Relaxed structures from a DFT study of interstitial Si at the Si core of the Frank partial of vacancy type in SiC (P63mc)

They can include metastable forms and reference structures, such as a clean host or a free molecule. Learned potentials proposed many of the starting structures, and made any amorphous part.

The defect in the dipole's cell (C360Si361, charge -2), relaxed in r2SCAN:
721
Lattice="15.9459 -19.0004 0.0069 16.0182 19.0004 0.1043 0 0 12.3107" pbc="T T T"
C 14.2 -6.488 0.043
C 19.492 -6.543 0.058
Si 15.987 -5.929 0.057
Si 21.251 -5.851 0.063
Si 26.554 -5.3 0.082
C 16.032 -4.059 0.084
C 21.268 -3.993 0.071
C 10.711 -3.707 0.059
Si 17.798 -3.433 0.084
C 26.56 -3.42 0.094
Si 12.551 -3.336 0.088
Si 28.219 -2.413 0.109
C 17.857 -1.562 0.107
C 23.07 -1.433 0.107
Si 16.123 -0.934 0.125
Si 21.301 -0.904 0.11
C 28.16 -0.419 0.118
C 16.099 0.931 0.143
C 21.186 0.932 0.107
Si 19.479 1.558 0.118
C 8.983 2.861 0.113
C 14.277 3.407 0.139
C 19.457 3.433 0.108
Si 10.726 3.743 0.141
Si 21.217 4.003 0.104
Si 16.017 4.054 0.122
C 26.574 5.292 0.112
C 10.683 5.6 0.107
Si 7.116 5.747 0.063
C 16.001 5.927 0.103
C 21.256 5.867 0.092
Si 12.453 6.369 0.106
Si 17.763 6.569 0.096
C 7.128 7.654 0.063
C 12.467 8.244 0.09
C 17.766 8.461 0.083
Si 10.659 8.677 0.085
Si 15.991 9.07 0.084
C 10.667 10.553 0.072
C 12.687 -1.511 0.162
Si 10.978 -0.871 0.217
Si 14.372 1.548 0.174
C 24.594 3.191 0.163
Si 26.417 3.394 0.249
C 11.036 0.917 0.274
Si 24.264 1.396 0.321
Si 9.217 1.021 0.386
Si 6.355 0.229 1.225
C 8.002 -3.317 1.406
Si 4.463 -2.309 1.428
C 4.499 -0.36 1.356
C 16.807 -16.761 1.499
C 18.621 -14.202 1.527
C 13.232 -14.039 1.521
Si 15.029 -13.494 1.525
Si 20.407 -13.517 1.549
C 15.043 -11.571 1.547
C 9.722 -11.072 1.536
Si 13.285 -10.824 1.542
C 7.945 -8.376 1.508
Si 11.517 -8.145 1.541
C 6.17 -5.671 1.481
Si 7.974 -5.223 1.465
C 2.64 -2.908 1.461
Si 0.805 0.311 1.459
C 6.349 2.284 1.481
Si 2.673 2.874 1.485
C 20.404 -11.585 1.572
Si 18.61 -10.995 1.562
C 18.603 -9.095 1.576
C 13.268 -8.929 1.555
C 23.929 -8.748 1.602
Si 16.834 -8.456 1.573
Si 22.124 -8.299 1.593
C 16.85 -6.567 1.592
C 22.128 -6.434 1.602
C 11.523 -6.262 1.554
Si 18.619 -5.933 1.599
Si 13.344 -5.831 1.584
Si 23.88 -5.703 1.604
C 18.652 -4.063 1.617
C 13.4 -3.983 1.623
C 23.858 -3.892 1.606
Si 15.185 -3.418 1.628
Si 20.406 -3.397 1.616
Si 9.82 -3.012 1.601
Si 25.517 -2.978 1.581
C 29.16 -2.994 1.633
C 20.459 -1.541 1.646
Si 24.231 -1.093 1.575
C 30.931 -0.329 1.597
C 25.277 0.471 1.603
Si 27.193 0.498 1.59
Si 22.153 1.533 1.61
Si 29.184 3.016 1.615
Si 8.034 3.306 1.627
C 8.026 5.216 1.614
C 23.907 5.695 1.648
C 13.364 5.836 1.648
C 18.627 5.934 1.637
Si 25.734 6.035 1.647
Si 9.773 6.094 1.639
Si 15.119 6.53 1.64
Si 20.404 6.511 1.634
C 9.796 7.975 1.625
Si 7.983 8.376 1.604
C 15.122 8.414 1.626
C 20.411 8.397 1.621
Si 23.985 8.734 1.624
Si 13.33 8.93 1.626
Si 18.652 9.075 1.62
C 13.327 10.822 1.614
C 18.644 10.973 1.608
Si 11.519 11.283 1.616
Si 22.204 11.419 1.606
Si 16.862 11.624 1.609
C 11.519 13.18 1.619
C 16.852 13.544 1.598
Si 13.24 14.055 1.615
Si 18.645 14.168 1.587
Si 14.998 16.731 1.597
C 15.269 -1.554 1.665
Si 13.545 -0.916 1.698
Si 18.714 -0.932 1.651
C 13.554 0.924 1.726
C 18.659 0.932 1.662
Si 16.935 1.562 1.678
C 27.366 2.527 1.673
C 11.668 3.318 1.69
C 16.874 3.439 1.661
C 22.039 3.394 1.653
Si 23.816 3.854 1.683
Si 13.399 3.986 1.675
Si 18.622 4.056 1.652
C 9.948 -1.18 1.786
Si 11.819 1.505 1.787
C 8.762 -0.072 2.035
C 7.284 -0.563 2.607
Si 7.185 -2.511 2.901
Si 3.573 0.301 2.933
C 14.052 -16.7 3.042
Si 15.878 -16.106 3.036
Si 8.85 -7.842 3.046
C 8.837 -5.944 3.022
Si 5.318 -4.948 3.013
C 5.353 -3.004 2.975
C 1.736 -0.333 2.982
C 3.596 2.235 3.012
Si 5.406 2.907 3.031
C 15.916 -14.176 3.06
Si 17.712 -13.558 3.069
Si 12.378 -13.294 3.065
C 17.72 -11.637 3.095
C 12.385 -11.376 3.079
Si 15.943 -10.97 3.09
Si 21.266 -10.882 3.12
Si 10.636 -10.558 3.073
C 15.939 -9.073 3.106
C 21.257 -8.995 3.127
C 10.604 -8.666 3.077
Si 14.181 -8.366 3.1
Si 19.478 -8.431 3.121
Si 24.803 -8.039 3.144
C 14.2 -6.487 3.121
C 19.488 -6.544 3.137
C 24.809 -6.172 3.146
Si 15.988 -5.929 3.134
Si 21.247 -5.857 3.141
Si 10.665 -5.57 3.093
Si 26.532 -5.265 3.147
C 10.712 -3.706 3.137
Si 23.009 -3.305 3.145
C 26.502 -3.337 3.143
Si 28.179 -2.349 3.143
C 23.171 -1.419 3.145
C 28.093 -0.282 3.137
Si 29.974 0.34 3.128
C 5.383 4.871 3.081
Si 7.116 5.747 3.141
C 7.128 7.653 3.141
C 21.304 10.854 3.146
Si 19.54 11.586 3.144
C 14.168 13.466 3.149
C 19.537 13.504 3.127
Si 15.942 14.173 3.138
C 15.929 16.1 3.13
Si 17.742 16.742 3.107
C 16.034 -4.06 3.161
C 21.263 -3.995 3.152
Si 17.801 -3.435 3.162
Si 12.551 -3.336 3.166
C 17.86 -1.564 3.188
C 12.685 -1.512 3.239
Si 16.125 -0.936 3.204
Si 21.366 -0.898 3.163
C 16.106 0.928 3.221
C 21.267 0.924 3.174
Si 24.473 1.267 3.216
Si 19.536 1.546 3.189
C 8.983 2.862 3.19
C 24.704 3.123 3.166
Si 26.54 3.326 3.183
C 14.277 3.406 3.216
C 19.464 3.423 3.19
Si 10.726 3.743 3.218
Si 21.223 3.988 3.192
Si 16.016 4.053 3.199
C 26.6 5.267 3.169
C 10.683 5.599 3.184
C 15.998 5.927 3.181
C 21.257 5.861 3.176
Si 12.452 6.369 3.184
Si 23.053 6.354 3.176
Si 17.76 6.569 3.173
C 12.466 8.244 3.168
C 23.064 8.228 3.165
C 17.764 8.461 3.16
Si 10.658 8.675 3.163
Si 21.313 8.964 3.158
Si 15.99 9.07 3.162
C 10.665 10.551 3.15
C 15.98 10.969 3.15
Si 14.182 11.536 3.153
Si 10.977 -0.871 3.295
Si 14.377 1.547 3.253
C 11.034 0.917 3.351
Si 9.217 1.021 3.464
Si 6.357 0.229 4.303
C 4.502 -0.36 4.433
Si 7.975 -5.222 4.543
C 8.002 -3.317 4.484
C 2.645 -2.909 4.538
Si 4.466 -2.309 4.505
Si 0.797 0.315 4.531
C 16.791 -16.759 4.568
C 18.619 -14.202 4.604
C 13.236 -14.034 4.599
Si 15.031 -13.49 4.604
Si 20.406 -13.518 4.627
C 15.045 -11.569 4.625
C 9.726 -11.081 4.607
Si 18.609 -10.995 4.64
Si 13.287 -10.82 4.621
C 13.269 -8.926 4.634
C 7.948 -8.373 4.585
Si 11.518 -8.14 4.62
C 11.524 -6.259 4.633
C 6.17 -5.67 4.559
C 6.352 2.284 4.558
Si 2.667 2.874 4.558
C 20.403 -11.588 4.651
C 18.602 -9.095 4.655
C 23.928 -8.749 4.681
Si 16.834 -8.456 4.652
Si 22.123 -8.301 4.671
C 16.85 -6.566 4.671
C 22.125 -6.435 4.68
Si 18.619 -5.932 4.678
Si 13.345 -5.831 4.662
Si 23.876 -5.702 4.684
C 18.655 -4.061 4.696
C 13.4 -3.982 4.7
C 23.853 -3.887 4.689
Si 15.186 -3.418 4.705
Si 20.411 -3.394 4.695
Si 9.82 -3.011 4.679
Si 25.503 -2.959 4.687
C 29.13 -2.953 4.68
C 15.266 -1.556 4.74
C 20.498 -1.536 4.707
Si 24.239 -1.069 4.692
Si 18.738 -0.934 4.719
C 30.91 -0.319 4.663
C 25.351 0.455 4.687
Si 27.221 0.523 4.683
C 18.685 0.928 4.73
Si 22.262 1.483 4.719
Si 16.952 1.56 4.749
C 27.378 2.53 4.691
Si 29.19 3.022 4.688
Si 8.034 3.306 4.705
C 16.872 3.437 4.736
C 22.089 3.357 4.711
Si 23.872 3.81 4.699
Si 18.618 4.052 4.722
C 8.026 5.215 4.692
C 23.922 5.669 4.7
C 13.363 5.835 4.725
C 18.623 5.933 4.711
Si 25.747 6.015 4.703
Si 9.773 6.093 4.716
Si 15.117 6.531 4.717
Si 20.397 6.516 4.704
C 9.795 7.973 4.702
Si 7.982 8.375 4.682
C 15.12 8.416 4.703
C 20.407 8.4 4.696
Si 23.989 8.739 4.698
Si 13.326 8.932 4.704
Si 18.65 9.076 4.696
C 13.321 10.827 4.69
C 18.645 10.974 4.685
Si 11.513 11.294 4.685
Si 22.204 11.42 4.683
Si 16.863 11.624 4.686
C 11.505 13.208 4.68
C 16.857 13.542 4.674
Si 13.23 14.073 4.678
Si 18.648 14.168 4.664
Si 14.987 16.742 4.663
Si 13.543 -0.917 4.774
C 13.553 0.924 4.801
C 11.668 3.318 4.768
Si 13.398 3.986 4.752
C 9.948 -1.18 4.864
Si 11.818 1.505 4.864
C 8.762 -0.072 5.113
C 7.284 -0.563 5.685
Si 7.185 -2.511 5.98
Si 3.573 0.301 6.006
C 14.052 -16.7 6.116
Si 15.877 -16.107 6.113
C 15.916 -14.176 6.139
Si 17.712 -13.558 6.148
Si 12.378 -13.295 6.14
Si 10.636 -10.558 6.145
Si 8.85 -7.842 6.124
C 8.837 -5.944 6.1
Si 5.318 -4.948 6.092
C 5.353 -3.004 6.054
C 1.736 -0.333 6.052
C 3.596 2.235 6.084
Si 5.406 2.907 6.106
C 17.72 -11.637 6.174
C 12.385 -11.376 6.157
Si 15.943 -10.97 6.169
Si 21.266 -10.882 6.199
C 15.939 -9.073 6.186
C 21.256 -8.995 6.205
C 10.604 -8.666 6.152
Si 14.181 -8.366 6.18
Si 19.478 -8.431 6.2
Si 24.803 -8.039 6.223
C 14.2 -6.487 6.2
C 19.488 -6.544 6.216
C 24.809 -6.172 6.223
Si 15.988 -5.929 6.213
Si 21.247 -5.857 6.221
Si 10.665 -5.57 6.172
Si 26.532 -5.265 6.226
C 16.034 -4.06 6.239
C 21.263 -3.995 6.233
C 10.712 -3.706 6.215
Si 17.801 -3.435 6.238
Si 12.551 -3.336 6.243
Si 23.009 -3.305 6.234
C 26.502 -3.337 6.229
Si 28.179 -2.349 6.219
C 23.172 -1.419 6.244
C 28.091 -0.283 6.222
Si 29.973 0.339 6.212
Si 24.477 1.266 6.154
C 24.701 3.12 6.229
Si 26.539 3.324 6.206
Si 21.221 3.989 6.231
C 5.383 4.871 6.158
C 26.599 5.266 6.235
Si 7.116 5.746 6.219
C 21.256 5.862 6.234
Si 23.053 6.354 6.225
Si 17.76 6.569 6.248
C 7.128 7.653 6.219
C 12.466 8.244 6.246
C 23.064 8.227 6.231
C 17.764 8.461 6.237
Si 10.658 8.675 6.238
Si 21.313 8.964 6.231
Si 15.99 9.07 6.239
C 10.665 10.551 6.221
C 21.304 10.854 6.223
C 15.98 10.969 6.226
Si 14.182 11.536 6.223
Si 19.54 11.586 6.221
C 14.168 13.466 6.208
C 19.537 13.504 6.206
Si 15.942 14.173 6.207
C 15.929 16.099 6.193
Si 17.742 16.742 6.177
C 17.859 -1.564 6.25
C 12.685 -1.511 6.317
Si 16.125 -0.936 6.273
Si 21.366 -0.898 6.251
C 16.105 0.928 6.288
C 21.268 0.926 6.265
Si 14.376 1.547 6.325
Si 19.535 1.547 6.266
C 8.983 2.862 6.268
C 14.277 3.406 6.293
C 19.463 3.424 6.254
Si 10.725 3.742 6.296
Si 16.016 4.053 6.274
C 10.683 5.599 6.262
C 15.998 5.927 6.257
Si 12.452 6.369 6.261
Si 10.977 -0.871 6.373
C 11.034 0.917 6.429
Si 9.217 1.021 6.542
Si 6.355 0.229 7.38
C 4.499 -0.36 7.511
C 16.807 -16.762 7.636
C 6.17 -5.671 7.637
Si 7.974 -5.223 7.621
C 8.002 -3.317 7.563
C 2.64 -2.908 7.614
Si 4.463 -2.309 7.583
Si 0.804 0.311 7.603
C 6.349 2.284 7.636
Si 2.673 2.873 7.631
C 18.621 -14.202 7.682
C 13.231 -14.04 7.677
Si 15.028 -13.494 7.683
Si 20.407 -13.517 7.705
C 15.043 -11.572 7.703
C 20.404 -11.586 7.731
C 9.722 -11.073 7.677
Si 18.61 -10.995 7.719
Si 13.284 -10.824 7.701
C 18.603 -9.095 7.734
C 13.268 -8.929 7.713
Si 16.834 -8.456 7.73
C 7.945 -8.376 7.662
Si 22.124 -8.299 7.749
Si 11.517 -8.145 7.699
C 16.85 -6.567 7.75
C 11.523 -6.262 7.711
Si 13.344 -5.832 7.74
C 29.16 -2.994 7.726
C 30.931 -0.329 7.73
C 27.365 2.525 7.709
Si 23.814 3.852 7.719
C 11.519 13.179 7.74
C 16.852 13.544 7.75
Si 13.24 14.054 7.741
Si 18.645 14.168 7.741
Si 14.998 16.73 7.729
C 23.929 -8.748 7.76
C 22.128 -6.434 7.759
Si 18.619 -5.933 7.758
Si 23.879 -5.702 7.764
C 18.651 -4.063 7.775
C 13.4 -3.983 7.778
C 23.857 -3.891 7.772
Si 15.185 -3.418 7.782
Si 20.406 -3.397 7.774
Si 9.82 -3.012 7.757
Si 25.517 -2.978 7.793
C 15.269 -1.554 7.815
C 20.457 -1.541 7.768
Si 24.23 -1.095 7.813
Si 18.712 -0.931 7.786
C 25.268 0.473 7.775
Si 27.19 0.497 7.776
C 18.656 0.932 7.798
Si 22.136 1.537 7.831
Si 16.933 1.562 7.82
Si 29.184 3.015 7.76
Si 8.034 3.306 7.782
C 11.668 3.318 7.845
C 16.873 3.439 7.811
C 22.035 3.396 7.77
Si 13.399 3.986 7.829
Si 18.621 4.056 7.793
C 8.026 5.216 7.77
C 23.906 5.693 7.752
C 13.364 5.836 7.803
C 18.627 5.935 7.786
Si 25.733 6.034 7.76
Si 9.773 6.094 7.794
Si 15.119 6.53 7.795
Si 20.403 6.512 7.776
C 9.796 7.975 7.779
Si 7.983 8.376 7.76
C 15.123 8.413 7.781
C 20.411 8.397 7.771
Si 23.985 8.734 7.772
Si 13.33 8.93 7.781
Si 18.652 9.075 7.773
C 13.328 10.822 7.765
C 18.644 10.973 7.762
Si 11.519 11.282 7.755
Si 22.203 11.419 7.761
Si 16.862 11.624 7.762
C 9.948 -1.18 7.942
Si 13.545 -0.916 7.851
C 13.554 0.925 7.877
Si 11.819 1.505 7.94
C 8.761 -0.072 8.191
C 7.283 -0.563 8.763
C 5.352 -3.004 9.131
Si 7.184 -2.512 9.057
C 1.733 -0.333 9.132
Si 3.57 0.301 9.086
Si 24.258 1.394 9.07
Si 26.418 3.393 9.14
C 14.091 -16.721 9.163
Si 15.895 -16.115 9.176
C 15.916 -14.181 9.215
Si 17.712 -13.559 9.225
Si 12.368 -13.31 9.216
C 12.381 -11.386 9.236
Si 15.942 -10.972 9.247
Si 10.631 -10.569 9.225
C 10.602 -8.673 9.232
Si 8.849 -7.847 9.202
C 8.837 -5.947 9.178
Si 10.665 -5.571 9.249
Si 5.317 -4.948 9.169
C 28.158 -0.42 9.239
C 3.593 2.234 9.164
Si 5.404 2.907 9.185
C 24.593 3.188 9.236
C 5.383 4.871 9.236
C 17.719 -11.638 9.251
Si 21.268 -10.878 9.278
C 15.938 -9.075 9.263
C 21.26 -8.988 9.286
Si 14.181 -8.367 9.257
Si 19.48 -8.429 9.279
Si 24.804 -8.036 9.303
C 14.2 -6.488 9.277
C 19.492 -6.543 9.295
C 24.817 -6.169 9.301
Si 15.987 -5.929 9.29
Si 21.251 -5.851 9.3
Si 26.555 -5.301 9.29
C 16.032 -4.059 9.317
C 21.268 -3.993 9.314
C 10.711 -3.707 9.292
Si 17.798 -3.433 9.316
C 26.562 -3.423 9.277
Si 12.551 -3.336 9.321
Si 23.013 -3.287 9.311
Si 28.219 -2.414 9.252
C 17.857 -1.562 9.331
C 23.068 -1.431 9.284
Si 21.298 -0.904 9.303
Si 29.986 0.304 9.274
C 21.178 0.932 9.33
Si 19.473 1.559 9.338
C 8.983 2.861 9.346
C 19.455 3.433 9.336
Si 21.215 4.005 9.321
C 26.574 5.291 9.291
C 10.683 5.6 9.34
Si 7.116 5.747 9.297
C 16.001 5.927 9.335
C 21.256 5.868 9.319
Si 23.058 6.34 9.311
Si 12.453 6.369 9.339
Si 17.763 6.569 9.326
C 7.128 7.654 9.296
C 12.467 8.244 9.323
C 23.069 8.217 9.313
C 17.766 8.461 9.315
Si 10.659 8.677 9.316
Si 21.316 8.959 9.31
Si 15.991 9.07 9.317
C 10.668 10.552 9.3
C 21.305 10.851 9.301
C 15.98 10.969 9.304
Si 14.181 11.535 9.303
Si 19.54 11.584 9.299
C 14.163 13.467 9.291
C 19.535 13.504 9.283
Si 15.938 14.173 9.287
C 15.924 16.099 9.275
Si 17.738 16.742 9.258
C 12.687 -1.511 9.394
Si 16.122 -0.933 9.352
C 16.099 0.931 9.367
Si 14.372 1.548 9.403
C 14.277 3.407 9.37
Si 10.726 3.743 9.374
Si 16.017 4.054 9.351
Si 10.978 -0.871 9.45
C 11.035 0.917 9.506
Si 9.217 1.021 9.619
Si 6.355 0.229 10.458
C 8.002 -3.318 10.64
C 4.498 -0.36 10.589
C 16.795 -16.762 10.723
C 7.946 -8.38 10.741
C 6.169 -5.673 10.714
Si 7.974 -5.224 10.698
C 2.639 -2.908 10.693
Si 4.462 -2.309 10.66
Si 0.8 0.311 10.686
C 6.349 2.284 10.713
Si 2.668 2.873 10.713
C 18.62 -14.203 10.759
C 13.227 -14.053 10.754
Si 15.027 -13.497 10.759
Si 20.406 -13.517 10.782
C 15.042 -11.574 10.781
C 20.404 -11.586 10.807
C 9.721 -11.092 10.762
Si 18.609 -10.995 10.795
Si 13.283 -10.826 10.776
C 18.603 -9.095 10.811
C 13.268 -8.93 10.789
C 23.932 -8.749 10.836
Si 16.834 -8.456 10.807
Si 22.135 -8.283 10.826
Si 11.516 -8.146 10.775
C 16.849 -6.567 10.826
C 22.152 -6.405 10.836
C 11.523 -6.263 10.788
Si 18.618 -5.931 10.834
Si 13.343 -5.832 10.817
Si 23.915 -5.641 10.839
C 23.94 -3.786 10.844
Si 9.82 -3.012 10.834
C 29.143 -2.982 10.835
Si 25.685 -2.904 10.84
C 25.659 -1.122 10.838
C 30.923 -0.331 10.818
Si 27.141 -0.119 10.836
Si 27.18 2.203 10.847
Si 29.298 2.981 10.842
C 8.026 5.216 10.847
Si 7.983 8.376 10.838
C 13.328 10.821 10.845
C 18.644 10.973 10.841
Si 11.521 11.282 10.841
Si 22.203 11.417 10.839
Si 16.861 11.624 10.841
C 11.517 13.178 10.835
C 16.851 13.544 10.829
Si 13.234 14.058 10.833
Si 18.644 14.168 10.819
Si 14.99 16.729 10.818
C 18.648 -4.061 10.852
C 13.399 -3.983 10.856
Si 15.185 -3.417 10.86
Si 20.402 -3.395 10.85
C 15.269 -1.553 10.895
C 20.457 -1.535 10.863
Si 13.545 -0.916 10.93
Si 18.707 -0.929 10.874
Si 23.919 -0.836 10.85
C 18.642 0.935 10.886
C 23.757 0.954 10.854
Si 22.006 1.522 10.87
Si 16.923 1.563 10.905
Si 8.034 3.306 10.86
C 11.669 3.318 10.923
C 16.87 3.44 10.892
C 22.036 3.375 10.866
Si 23.833 3.799 10.856
Si 13.4 3.986 10.907
Si 18.617 4.06 10.878
C 23.905 5.657 10.856
C 13.365 5.836 10.881
C 18.627 5.937 10.867
Si 25.728 6.005 10.859
Si 9.774 6.095 10.872
Si 15.12 6.53 10.873
Si 20.403 6.515 10.861
C 9.797 7.976 10.857
C 15.124 8.413 10.859
C 20.411 8.398 10.852
Si 23.987 8.728 10.853
Si 13.331 8.93 10.859
Si 18.652 9.075 10.852
C 9.948 -1.18 11.02
C 13.554 0.925 10.957
Si 11.819 1.505 11.019
C 8.762 -0.072 11.268
C 7.284 -0.563 11.84
Si 7.184 -2.511 12.134
Si 5.317 -4.948 12.246
C 5.352 -3.004 12.208
C 1.734 -0.333 12.212
Si 3.57 0.301 12.164
C 3.593 2.235 12.243
C 14.091 -16.721 12.304
Si 15.895 -16.114 12.283
C 15.916 -14.18 12.294
Si 17.712 -13.559 12.302
Si 12.368 -13.31 12.299
C 17.719 -11.638 12.328
C 12.381 -11.386 12.311
Si 15.942 -10.972 12.323
Si 10.632 -10.568 12.304
C 15.939 -9.075 12.339
C 10.602 -8.673 12.308
Si 14.181 -8.367 12.333
Si 8.849 -7.846 12.279
C 8.837 -5.947 12.255
Si 10.665 -5.571 12.326
Si 5.404 2.907 12.262
C 5.383 4.871 12.313
Si 17.738 16.742 12.337
Si 21.268 -10.878 12.352
C 21.26 -8.988 12.356
Si 19.48 -8.429 12.353
Si 24.804 -8.036 12.374
C 24.817 -6.169 12.378
Si 23.014 -3.288 12.379
Si 29.987 0.305 12.375
Si 23.058 6.34 12.401
C 23.069 8.217 12.393
Si 21.316 8.959 12.39
C 21.305 10.851 12.38
C 15.98 10.969 12.383
Si 14.181 11.535 12.383
Si 19.54 11.584 12.377
C 14.163 13.468 12.377
C 19.535 13.504 12.361
Si 15.938 14.173 12.369
C 15.924 16.099 12.359
